Relaxed point defects in BaTi3O7 (P21/m)

Each is one defect in a periodic cell, named by the atoms that it adds and removes. Nearby atoms may have rearranged, and its site needn't be the most stable one. Unless it was free, the lattice is the bulk crystal's, which may come from another functional.

One interstitial H atom (Ba8HO56Ti24, charge -1), loosely relaxed in r2SCAN:
89
Lattice="0.996 7.7582 -6.551 0.996 -7.7582 -6.551 -10.9502 0 0.0825" pbc="T T T"
O -8.463 0.961 -11.861
O -0.252 -1.042 -11.388
Ti -2.042 -1.011 -11.246
O -2.35 0.891 -11.23
Ti -4.316 1.088 -11.202
O -4.072 -0.972 -10.748
O -4.136 2.974 -10.502
O -6.177 1.029 -10.252
O -6.202 -2.929 -10.232
Ti -8.362 -2.929 -10.094
Ti -8.367 0.978 -10.093
O -8.617 -0.981 -9.889
O -8.648 2.91 -9.909
O 0.691 -2.924 -9.661
O 0.67 0.956 -9.727
Ti 0.438 -0.984 -9.481
Ti 0.373 2.902 -9.534
O -1.751 -1.034 -9.287
O -1.782 2.932 -9.306
O -3.886 -2.913 -8.848
O -3.845 0.966 -8.779
O -3.885 4.879 -8.77
Ti -3.482 -4.846 -8.556
Ti -3.523 -0.962 -8.508
Ti -3.495 2.912 -8.524
Ti -5.897 0.989 -8.376
Ti -5.896 -2.923 -8.26
O -5.493 -4.857 -8.156
O -7.684 -2.923 -8.163
O -5.512 -0.98 -8.202
O -7.688 0.959 -8.187
O -7.703 4.844 -8.162
Ti -5.907 4.836 -8.233
O -5.538 2.919 -8.149
O 0.489 2.889 -7.755
O 0.498 -4.875 -7.716
O 0.536 -0.96 -7.714
O -2.885 -4.8 -6.892
O -3.044 -0.993 -6.796
O -3.035 2.918 -6.78
O -3.032 6.809 -6.776
Ba -0.865 -2.901 -6.677
Ba -0.891 0.963 -6.71
Ba -0.884 4.834 -6.732
Ba -0.894 -6.793 -6.612
Ba -8.084 2.893 -6.362
O -6.044 -6.922 -6.264
Ba -8.085 -4.859 -6.339
Ba -8.05 -0.962 -6.346
Ba -8.096 6.777 -6.336
O -5.951 -2.934 -6.18
O -5.945 0.968 -6.209
O -5.948 4.873 -6.205
H -4.535 -5.512 -5.781
O -9.45 -2.902 -5.302
O -9.472 0.959 -5.324
O -9.473 4.829 -5.306
O -1.285 -0.971 -4.852
O -1.257 2.915 -4.87
Ti -3.184 -4.832 -4.829
O -1.334 -4.839 -4.846
O -3.494 -2.909 -4.841
O -3.451 0.955 -4.838
Ti -3.052 2.905 -4.799
O -3.459 4.826 -4.827
Ti -3.072 -0.964 -4.748
Ti -5.481 -2.872 -4.465
Ti -5.455 0.985 -4.527
Ti -5.442 4.882 -4.499
O -5.102 -0.965 -4.185
O -5.077 2.905 -4.196
O -7.215 -2.891 -3.668
O -7.204 0.975 -3.704
Ti -9.376 0.971 -3.556
Ti -9.372 -2.907 -3.532
O -9.639 -0.97 -3.33
O -9.632 2.9 -3.341
O -0.333 0.968 -3.166
O -0.329 -2.905 -3.142
Ti -0.595 -0.965 -2.935
Ti -0.606 2.901 -2.933
O -2.778 -0.982 -2.777
O -2.737 2.901 -2.814
O -4.872 0.977 -2.263
Ti -4.519 -0.956 -1.927
O -6.512 -0.965 -1.657
Ti -6.914 0.963 -1.729
O -8.707 0.973 -1.645
O -0.507 -0.954 -1.17

One interstitial H atom (Ba16HO112Ti48, charge +1), relaxed in r2SCAN:
177
Lattice="-11.9462 0 6.6335 -9.9542 -7.7582 -6.4686 9.9542 -7.7582 6.4686" pbc="T T T"
O -7.173 -6.776 -3.685
Ti -9.361 -6.781 -3.534
O -9.623 -8.72 -3.32
O -11.274 -6.784 -3.071
Ti -11.537 -8.718 -2.851
O -13.705 -8.723 -2.7
O -4.848 -10.662 -2.281
O -4.84 -6.777 -2.265
Ti -4.487 -4.838 -1.958
Ti -4.497 -12.608 -1.949
Ti -15.461 -8.725 -1.875
Ti -4.5 -8.719 -1.949
Ti -6.879 -10.668 -1.729
Ti -6.881 -6.774 -1.715
O -8.664 -10.672 -1.626
O -6.49 -8.72 -1.646
O -8.665 -6.766 -1.617
O -6.469 -4.84 -1.64
O -11.43 -8.722 -1.09
O -11.429 -4.85 -1.089
O -3.999 -4.833 -0.259
O -4.024 -12.601 -0.245
Ba -1.871 -10.661 -0.155
O -14.975 -8.726 -0.169
O -4.033 -8.732 -0.242
Ba -1.798 -2.962 -0.189
Ba -1.877 -14.547 -0.113
Ba -12.822 -10.664 -0.065
Ba -12.842 -6.792 -0.096
Ba -1.973 -6.811 -0.061
Ba -9.051 -8.733 0.196
Ba -9.084 -4.835 0.234
O -6.914 -10.671 0.333
O -6.922 -6.777 0.344
O -6.927 -2.908 0.344
O -17.858 -6.79 0.423
O 0.504 -14.55 1.173
O 0.492 -10.652 1.167
O -10.462 -6.814 1.232
O 0.504 -6.754 1.152
O 0.498 -2.907 1.176
O -10.465 -10.649 1.258
O -4.435 -14.551 1.726
O -2.266 -12.587 1.705
O -4.456 -10.668 1.74
O -2.28 -8.752 1.711
O -4.449 -6.783 1.731
O -13.192 -4.83 1.736
O -2.269 -4.819 1.704
O -4.465 -2.912 1.733
O -2.257 -1.019 1.687
Ti -4.049 -12.609 1.816
O -15.361 -10.655 1.827
O -13.194 -8.71 1.783
Ti -4.068 -8.745 1.839
O -15.38 -6.773 1.807
Ti -4.055 -4.83 1.827
Ti -4.039 -0.985 1.801
Ti -14.973 -8.716 1.893
Ti -15.041 -4.841 1.863
Ti -6.445 -10.67 2.042
Ti -6.434 -6.78 2.046
Ti -6.448 -2.903 2.049
Ti -17.341 -10.644 2.145
Ti -17.382 -6.796 2.126
O -6.081 -12.608 2.368
O -6.094 -8.723 2.363
O -16.998 -4.844 2.438
O -6.092 -4.844 2.367
O -6.084 -0.97 2.359
O -17.01 -8.716 2.455
O 2.773 -10.67 2.78
O 2.787 -6.772 2.764
O 2.79 -2.918 2.767
O -8.193 -10.668 2.863
Ti 0.593 -10.66 2.929
O -8.21 -6.785 2.875
Ti 0.585 -6.781 2.919
O -8.217 -2.899 2.873
Ti 0.576 -2.891 2.947
Ti -10.363 -10.658 3.02
Ti -10.327 -6.808 2.985
Ti -10.309 -2.888 3.023
O 0.329 -12.6 3.129
O 0.332 -8.717 3.128
O -10.647 -4.837 3.107
O 0.333 -4.841 3.137
O -10.625 -12.601 3.217
O -10.606 -8.711 3.255
O -1.309 -10.659 3.43
O -1.32 -6.781 3.378
O -1.31 -2.905 3.432
O -12.264 -10.647 3.53
O -12.249 -6.765 3.477
Ti -12.523 -4.815 3.496
Ti -1.569 -12.599 3.614
Ti -1.569 -8.717 3.612
Ti -1.571 -4.845 3.623
O -12.272 -2.939 3.6
Ti -12.522 -12.594 3.717
Ti -12.53 -8.701 3.717
O -3.758 -12.6 3.784
O -3.77 -8.725 3.788
O -14.65 -4.826 3.836
O -3.756 -4.843 3.777
O -14.692 -12.599 3.864
O -14.688 -8.714 3.861
O 5.104 -10.665 4.187
O 5.107 -6.788 4.193
O -5.856 -14.542 4.279
O -5.868 -10.656 4.286
O -5.878 -6.777 4.281
O -5.865 -2.906 4.275
Ti 5.461 -8.732 4.518
Ti -5.516 -12.599 4.591
Ti -5.531 -8.709 4.609
Ti -5.503 -4.844 4.608
Ti 3.068 -6.782 4.735
Ti -7.89 -14.539 4.823
Ti -7.899 -10.655 4.829
O 1.285 -10.667 4.849
Ti 3.069 -10.663 4.752
O 3.467 -8.726 4.824
Ti -7.919 -6.755 4.843
O 1.285 -6.78 4.836
O 3.47 -4.846 4.819
O -9.673 -14.533 4.94
O -7.497 -12.601 4.91
O -9.681 -10.668 4.942
O -7.524 -8.711 4.907
O -7.486 -4.839 4.935
Ti -7.889 -2.905 4.861
O -7.5 -0.964 4.905
O -9.711 -6.668 4.969
O -9.669 -2.976 4.974
O -1.472 -8.702 5.375
H -11.685 -5.83 5.394
O -1.475 -4.862 5.385
O -12.42 -12.615 5.477
O -12.439 -8.659 5.481
O -12.236 -5.028 5.475
O -12.432 -0.957 5.485
O 5.945 -8.746 6.218
O -5.032 -12.601 6.308
Ba -2.89 -10.652 6.34
O -5.031 -8.717 6.31
O -5.014 -4.843 6.31
Ba -2.874 -6.788 6.433
Ba 0.897 -8.718 6.677
Ba 0.888 -4.846 6.697
Ba -10.053 -12.6 6.79
Ba -10.061 -8.711 6.765
O 3.042 -6.784 6.799
Ba -10.056 -0.965 6.766
O -7.91 -10.657 6.889
O -7.878 -6.807 6.891
O -7.857 -2.867 6.897
Ba -9.864 -4.802 7.021
O -0.534 -10.624 7.738
O -0.502 -6.799 7.729
O -5.438 -10.672 8.271
O -3.237 -8.778 8.26
O -5.405 -6.792 8.293
O -3.242 -4.834 8.259
Ti -5.021 -8.738 8.365
Ti -5.023 -4.842 8.37
Ti 3.524 -6.791 8.505
Ti -7.434 -10.647 8.593
Ti -7.392 -6.799 8.6
O -7.059 -8.729 8.916
O -7.063 -4.845 8.892
O 1.771 -6.785 9.33
Ti -0.403 -6.78 9.491
O -0.669 -8.733 9.731
O -2.315 -6.788 9.964
Ti -2.572 -8.708 10.191
O -4.734 -8.729 10.328
